Relaxed surfaces of Ca5CuSi3 (P63/mcm)

Miller indices refer to the conventional cell with roughly a = 8.8 Å, c = 6.3 Å. A slab's termination, or an adsorbate's site, needn't be the most stable one. Unless it was free, the lattice is the bulk crystal's, which may come from another functional.

A (0001) slab (40 Ca, 8 Cu and 24 Si atoms), relaxed in r2SCAN with the first 30 atoms held:
72
Lattice="8.9788 0 0 0 15.5518 0 0 0 27.8855" pbc="T T F"
Si 3.606 0 12.335
Ca 6.591 0 12.335
Ca 1.194 2.068 12.335
Si 7.176 3.123 12.335
Si 2.686 4.653 12.335
Ca 5.683 5.708 12.335
Ca 2.101 7.776 12.335
Si 8.096 7.776 12.335
Ca 5.683 9.844 12.335
Si 2.686 10.899 12.335
Si 7.176 12.429 12.335
Ca 1.194 13.484 12.335
Cu 0 0 13.943
Ca 4.489 2.592 13.943
Ca 0 5.184 13.943
Cu 4.489 7.776 13.943
Ca 0 10.368 13.943
Ca 4.489 12.96 13.943
Ca 2.388 0 15.551
Si 5.373 0 15.551
Ca 7.785 2.068 15.551
Si 1.803 3.123 15.551
Si 6.293 4.653 15.551
Ca 3.295 5.708 15.551
Si 0.883 7.776 15.551
Ca 6.877 7.776 15.551
Ca 3.295 9.844 15.551
Si 6.293 10.899 15.551
Si 1.803 12.429 15.551
Ca 7.785 13.484 15.551
Ca 4.784 12.408 7.17
Ca 8.657 9.852 7.51
Si 1.701 12.092 7.72
Ca 2.721 15.34 7.682
Si 5.673 15.059 8.354
Ca 7.734 1.712 8.679
Ca 7.981 13.345 8.87
Si 6.212 10.62 9.014
Si 1.599 2.1 9.276
Ca 3.497 4.538 9.386
Ca 3.189 9.996 9.413
Ca 6.408 7.59 9.474
Cu 1.966 13.307 9.568
Cu 2.562 7.135 9.715
Si 0.377 7.816 9.797
Ca 4.503 1.616 10.175
Si 6.337 3.917 10.176
Cu 2.052 0.069 10.408
Ca 0.124 4.886 10.464
Ca 4.679 13.118 10.573
Ca 8.847 10.526 10.732
Ca 4.621 2.75 17.154
Ca 8.789 5.342 17.313
Ca 4.366 12.662 17.421
Cu 2.437 7.845 17.477
Ca 8.965 9.392 17.711
Si 7.131 11.693 17.709
Si 4.113 0.04 18.088
Cu 1.927 14.911 18.17
Cu 2.524 5.532 18.317
Ca 7.06 15.366 18.411
Ca 1.3 2.22 18.473
Ca 0.993 12.314 18.499
Si 2.89 9.876 18.61
Si 7.256 2.844 18.872
Ca 5.487 5.569 19.016
Ca 5.734 9.488 19.207
Si 7.795 7.283 19.531
Si 2.788 4.316 20.165
Ca 1.769 7.564 20.204
Ca 4.811 2.076 20.376
Ca 8.684 4.632 20.715

A (0001) slab (20 Ca, 4 Cu and 12 Si atoms), relaxed in r2SCAN with the first 18 atoms held:
36
Lattice="8.9788 0 0 -4.4894 7.7759 0 0 0 26.2773" pbc="T T F"
Cu 0 0 10.726
Ca 4.489 2.592 10.726
Ca 0 5.184 10.726
Si 3.606 0 12.335
Ca 6.591 0 12.335
Ca 1.194 2.068 12.335
Si -1.803 3.123 12.335
Si 2.686 4.653 12.335
Ca -3.295 5.708 12.335
Cu 0 0 13.943
Ca 4.489 2.592 13.943
Ca 0 5.184 13.943
Ca 2.388 0 15.551
Si 5.373 0 15.551
Ca -1.194 2.068 15.551
Si 1.803 3.123 15.551
Si -2.686 4.653 15.551
Ca 3.295 5.708 15.551
Ca 4.489 2.592 7.37
Ca 0 5.184 7.37
Cu 0 0 8.313
Si 5.64 0 8.755
Si 1.67 2.892 8.755
Si -2.82 4.884 8.755
Ca 2.611 0 9.316
Ca -1.305 2.261 9.316
Ca 3.184 5.515 9.316
Cu 0 0 17.093
Ca 4.489 2.592 17.249
Ca 0 5.184 17.249
Si 3.563 0 18.18
Si -1.781 3.085 18.18
Si 2.708 4.691 18.18
Ca 6.501 0 18.538
Ca 1.239 2.146 18.538
Ca -3.25 5.63 18.538

A (10-11) slab (30 Ca, 6 Cu and 18 Si atoms), relaxed in r2SCAN with the first 22 atoms held:
54
Lattice="8.9788 0 0 4.4894 10.0918 0 0 0 29.8105" pbc="T T F"
Si 10.782 7.532 11.715
Ca 7.785 6.719 12.387
Ca 1.194 1.482 12.546
Cu 8.979 4.1 12.467
Si 7.176 0.669 13.218
Ca 4.489 8.148 13.293
Ca 2.388 5.125 13.706
Si 5.373 5.125 13.706
Ca 4.489 2.103 14.119
Si 7.176 9.582 14.193
Cu 8.979 6.151 14.945
Ca 10.173 8.769 14.866
Ca 7.785 3.532 15.024
Si 1.803 2.719 15.696
Ca 8.979 0.106 15.771
Si 3.606 7.176 16.184
Ca 6.591 7.176 16.184
Ca 4.489 4.153 16.597
Si 6.293 1.54 16.671
Ca 3.295 0.727 17.344
Cu 8.979 8.201 17.423
Ca 10.173 5.582 17.502
Cu 8.45 0.528 7.484
Ca 4.702 7.773 7.888
Ca 4.849 4.007 8.23
Cu 7.147 2.066 8.706
Ca 8.796 8.242 8.66
Ca 1.963 0.968 8.83
Si 4.981 1.253 9.095
Si 6.772 6.091 9.332
Si 11.235 7.005 9.359
Ca 9.552 4.579 9.656
Ca 12.138 9.807 10.225
Si 6.257 8.397 10.336
Si 3.518 2.714 10.642
Ca 4.309 5.816 10.966
Ca 6.483 3.121 11.352
Ca 8.806 9.939 11.651
Ca 9.098 2.41 18.201
Ca 11.537 9.17 18.523
Si 7.268 5.056 18.61
Ca 4.671 6.493 18.981
Si 5.456 9.61 19.153
Cu 9.121 10.041 19.53
Si 2.749 3.991 19.611
Ca 5.926 2.576 19.758
Ca 8.183 7.541 20.185
Si 11.115 6.373 20.536
Si 8.534 0.987 20.7
Ca 2.459 1.307 20.929
Si 6.513 5.344 20.975
Ca 9.108 4.143 21.127
Ca 4.21 8.393 21.631
Ca 3.984 4.749 22.102

A (10-12) slab (40 Ca, 8 Cu and 24 Si atoms), relaxed in r2SCAN with the first 26 atoms held:
72
Lattice="8.9788 0 0 0 16.8297 0 0 0 26.6135" pbc="T T F"
Cu 0 3.688 11.178
Cu 4.489 12.103 11.178
Si 7.176 7.189 11.47
Si 6.293 15.604 11.47
Ca 1.194 6.214 11.873
Ca 3.295 14.629 11.873
Ca 4.489 1.293 12.168
Ca 0 9.708 12.168
Si 3.606 4.303 12.664
Ca 6.591 4.303 12.664
Si 0.883 12.718 12.664
Ca 6.877 12.718 12.664
Ca 4.489 7.313 13.159
Ca 0 15.728 13.159
Ca 1.194 2.392 13.454
Ca 3.295 10.807 13.454
Si 7.176 1.417 13.858
Si 6.293 9.832 13.858
Cu 0 4.918 14.15
Cu 4.489 13.332 14.15
Si 2.686 0.003 14.442
Si 1.803 8.418 14.442
Ca 7.785 7.443 14.846
Ca 5.683 15.858 14.846
Ca 4.489 2.522 15.141
Ca 0 10.937 15.141
Ca 0.349 0.046 7.863
Ca 4.14 8.461 7.863
Ca 4.258 0.601 8.816
Ca 0.231 9.016 8.816
Si 2.006 6.712 8.882
Si 2.484 15.127 8.882
Ca 7.945 5.026 8.982
Ca 5.523 13.441 8.982
Si 6.731 7.617 9.081
Si 6.737 16.032 9.081
Ca 2.541 3.909 9.229
Ca 1.948 12.324 9.229
Cu 0.987 1.936 9.913
Cu 3.503 10.351 9.913
Si 5.2 3.274 10.19
Ca 4.623 6.107 10.225
Si 8.268 11.689 10.19
Ca 8.845 14.522 10.225
Si 1.867 0 10.572
Si 2.622 8.415 10.572
Ca 7.477 1.404 10.781
Ca 5.991 9.819 10.781
Ca 2.478 5.587 15.461
Ca 2.011 14.002 15.461
Ca 8.871 0.382 16.126
Ca 4.597 8.797 16.126
Si 5.383 5.743 16.317
Si 8.085 14.158 16.317
Ca 7.68 3.65 16.412
Ca 5.788 12.065 16.412
Si 1.591 3.002 17.318
Si 2.899 11.417 17.318
Ca 3.104 0.231 17.532
Ca 1.385 8.646 17.532
Si 6.12 1.286 17.783
Si 7.348 9.701 17.783
Cu 2.01 5.153 18.18
Si 3.835 6.708 18.244
Cu 2.479 13.568 18.18
Si 0.654 15.123 18.244
Ca 4.448 3.711 18.477
Ca 0.041 12.126 18.477
Ca 6.787 6.952 18.582
Ca 6.681 15.366 18.582
Ca 8.774 1.496 19.207
Ca 4.694 9.911 19.207

A (20-21) slab (40 Ca, 8 Cu and 24 Si atoms), relaxed in r2SCAN with the first 26 atoms held:
72
Lattice="8.9788 0 0 4.4894 15.0328 0 0 0 28.1586" pbc="T T F"
Cu 4.489 1.483 11.775
Si 10.782 10.771 11.953
Ca 4.489 12.423 12.33
Ca 5.683 6.682 12.501
Si 0.883 2.859 12.607
Ca 6.877 2.859 12.607
Ca 10.173 14.07 12.714
Ca 8.979 8.329 12.885
Si 6.293 9.98 13.262
Cu 4.489 4.236 13.439
Si 7.176 13.524 13.616
Ca 8.979 0.142 13.994
Ca 3.295 9.435 14.165
Ca 2.101 5.612 14.271
Si 8.096 5.612 14.271
Ca 3.295 1.79 14.377
Ca 8.979 11.082 14.548
Si 11.665 12.733 14.926
Cu 4.489 6.988 15.103
Si 6.293 1.244 15.28
Ca 8.979 2.895 15.657
Ca 5.683 12.187 15.829
Ca 6.877 8.365 15.935
Si 9.862 8.365 15.935
Ca 5.683 4.542 16.041
Ca 8.979 13.834 16.212
Cu 10.637 10.794 7.439
Ca 8.487 5.92 7.792
Ca 6.861 9.625 7.785
Ca 8.19 13.133 7.892
Si 3.903 10.214 7.964
Ca 4.878 14.504 8.15
Ca 5.713 2.351 8.624
Ca 4.484 6.81 8.567
Si 3.05 0.889 8.692
Si 5.493 11.824 9.119
Si 1.938 5.764 9.233
Ca 10.272 8.8 9.471
Ca 11.429 12.371 9.563
Ca 9.243 2.756 9.655
Si 6.579 4.894 9.782
Si 7.102 7.425 9.867
Cu 9.439 15.026 9.886
Si 7.332 0.296 10.312
Ca 4.618 9.414 10.791
Ca 3.396 3.883 10.858
Ca 7.81 11.516 11.223
Ca 2.008 0.207 11.286
Si 2.738 6.884 11.287
Ca 9.018 5.467 11.413
Si 2.601 3.47 16.745
Si 2.023 1.046 17.112
Ca 8.975 5.737 17.363
Ca 10.941 11.268 17.35
Ca 7.962 0.108 17.602
Ca 3.544 7.634 17.856
Ca 4.808 1.809 18.142
Si 7.576 11.369 18.102
Si 7.404 3.205 18.167
Cu 5.738 9.67 18.22
Si 3.15 4.699 18.615
Si 6.485 7.463 18.71
Ca 8.989 8.847 18.742
Cu 5.359 11.951 18.788
Si 10.146 14.03 19.187
Ca 1.027 2.805 19.328
Ca 7.179 14.105 19.315
Cu 12.122 12.829 19.408
Si 3.693 10.494 19.535
Ca 5.835 4.961 19.831
Ca 6.161 9.599 20.828
Ca 9.905 11.668 20.751
